Relaxed structures: Si0.75Ge0.15625Sn0.09375/Si0.875Ge0.125 on Si0.875Sn0.125(001)

Each layer is strained to the substrate's lattice, and an alloy is one quasirandom cell.

Bulk Si0.75Ge0.15625Sn0.09375, strained in its (001) plane (5 Ge, 24 Si and 3 Sn atoms), relaxed in r2SCAN+rVV10:
32
Lattice="7.8758 0 0 0 7.8758 0 0 0 11.1155" pbc="T T T"
Si 3.814 3.799 0.648
Si 0.107 3.952 0.563
Ge 0.012 0.006 0.7
Si 3.922 0.144 0.786
Sn 5.922 3.812 2.011
Si 1.976 0.021 2.148
Si 5.897 0.141 2.054
Ge 1.943 3.922 2.119
Si 1.949 1.947 3.528
Si 1.975 5.931 3.515
Si 5.921 1.865 3.599
Sn 5.897 6.011 3.571
Si 0.009 1.942 4.888
Si 3.927 1.945 4.892
Si 0.124 5.923 4.984
Si 3.811 5.919 4.993
Si 7.871 3.897 6.233
Si 0.03 0.036 6.277
Si 3.911 0.013 6.297
Si 3.947 3.918 6.252
Si 5.925 0.011 7.612
Si 1.957 0.055 7.609
Ge 1.962 3.872 7.614
Si 5.921 3.922 7.603
Ge 1.871 5.948 8.921
Si 6.017 5.905 8.924
Si 1.997 1.919 8.999
Si 5.882 1.967 8.997
Ge 0.032 1.973 10.341
Si 3.905 1.937 10.371
Sn 3.956 5.939 10.423
Si 7.871 5.916 10.377

Bulk Si0.875Ge0.125, strained in its (001) plane (4 Ge and 28 Si atoms), relaxed in r2SCAN+rVV10:
32
Lattice="7.8758 0 0 0 7.8758 0 0 0 10.7363" pbc="T T T"
Si 0.004 0 0.669
Si 0.008 3.939 0.675
Si 3.93 3.959 0.702
Si 3.934 7.856 0.696
Si 1.962 3.941 2.019
Si 5.914 3.945 2.013
Si 1.962 7.872 2.018
Si 5.914 7.868 2.012
Si 1.945 1.972 3.329
Si 5.931 1.969 3.335
Si 1.965 5.903 3.356
Si 5.911 5.907 3.362
Si 0.007 1.972 4.685
Ge 3.93 1.972 4.687
Si 0.004 5.903 4.693
Si 3.934 5.903 4.695
Si 0.004 3.938 6.029
Si 0.029 7.875 6.008
Si 3.91 7.855 6.035
Si 3.934 3.958 6.055
Ge 5.915 0.019 7.36
Si 1.962 3.944 7.382
Si 5.914 3.921 7.362
Si 1.962 7.869 7.381
Si 1.945 1.97 8.702
Si 5.931 1.994 8.722
Si 1.965 5.906 8.729
Ge 5.91 5.881 8.751
Si 0.004 1.973 10.068
Ge 3.934 1.974 10.069
Si 0.028 5.903 10.09
Si 3.909 5.903 10.092

A superlattice of the two layers (12 Ge, 79 Si and 5 Sn atoms), relaxed in r2SCAN:
96
Lattice="7.8758 0 0 0 7.8758 0 0 0 32.7777" pbc="T T T"
Si 0.129 3.929 0.599
Si 3.819 3.96 0.615
Ge 0.031 0.031 0.731
Si 3.911 0 0.746
Si 5.883 0.107 2.037
Sn 5.913 3.837 2.003
Ge 1.973 3.947 2.13
Si 1.996 7.875 2.161
Si 1.987 1.948 3.511
Si 1.969 5.931 3.544
Si 5.893 1.859 3.559
Sn 5.915 6.01 3.593
Si 0.007 1.939 4.84
Si 3.935 1.943 4.898
Si 0.129 5.923 5.01
Si 3.818 5.918 4.998
Si 7.871 3.881 6.221
Si 0.031 0.049 6.267
Si 3.915 0.012 6.299
Si 3.952 3.916 6.252
Si 5.929 0.015 7.607
Si 1.957 0.06 7.603
Ge 1.962 3.865 7.606
Si 5.925 3.916 7.597
Ge 1.869 5.948 8.913
Si 6.021 5.903 8.912
Si 1.998 1.919 8.997
Si 5.883 1.966 8.992
Ge 0.03 1.972 10.334
Si 3.908 1.937 10.363
Sn 3.961 5.937 10.416
Si 7.868 5.915 10.369
Si 0.101 3.951 11.67
Ge 0.005 0.005 11.806
Si 3.819 3.794 11.758
Si 3.926 0.148 11.893
Sn 5.923 3.804 13.13
Si 1.974 0.023 13.242
Si 5.896 0.145 13.172
Ge 1.94 3.916 13.217
Si 1.937 1.942 14.628
Si 1.977 5.93 14.596
Si 5.929 1.862 14.732
Sn 5.884 6.01 14.679
Si 0.022 1.935 16.032
Si 3.908 1.942 15.987
Si 0.131 5.922 16.058
Si 3.792 5.916 16.091
Si 0.022 3.929 17.341
Si 3.908 3.909 17.346
Si 3.885 0.014 17.389
Si 0.045 7.869 17.395
Si 1.962 3.914 18.702
Si 5.906 3.941 18.659
Si 5.904 7.863 18.673
Si 1.965 0.014 18.761
Si 5.93 1.968 19.996
Si 1.972 5.887 20.039
Si 5.898 5.9 20.022
Si 1.939 1.981 20.052
Ge 3.94 1.977 21.373
Si 7.867 1.975 21.374
Si 3.936 5.895 21.377
Si 7.872 5.896 21.357
Si 7.871 3.941 22.709
Si 3.938 3.957 22.742
Si 0.022 7.869 22.681
Si 3.912 7.853 22.713
Ge 5.914 0.017 24.042
Si 5.913 3.923 24.043
Si 1.958 3.945 24.06
Si 1.958 7.87 24.057
Si 1.942 1.972 25.384
Si 5.932 1.999 25.4
Si 1.962 5.907 25.41
Ge 5.91 5.878 25.427
Ge 3.937 1.981 26.749
Si -0.001 1.981 26.751
Si 0.021 5.902 26.768
Si 3.914 5.905 26.767
Si 7.865 0 28.073
Si 0.004 3.947 28.105
Si 3.932 3.968 28.123
Si 3.947 7.856 28.1
Si 1.966 3.957 29.441
Si 1.961 7.869 29.381
Si 5.915 7.873 29.443
Si 5.909 3.953 29.45
Si 1.947 1.946 30.689
Si 5.926 1.973 30.774
Si 1.966 5.945 30.76
Si 5.91 5.916 30.806
Ge 3.886 1.949 32.09
Si 0.05 1.975 32.068
Si 0.025 5.919 32.117
Si 3.914 5.944 32.124
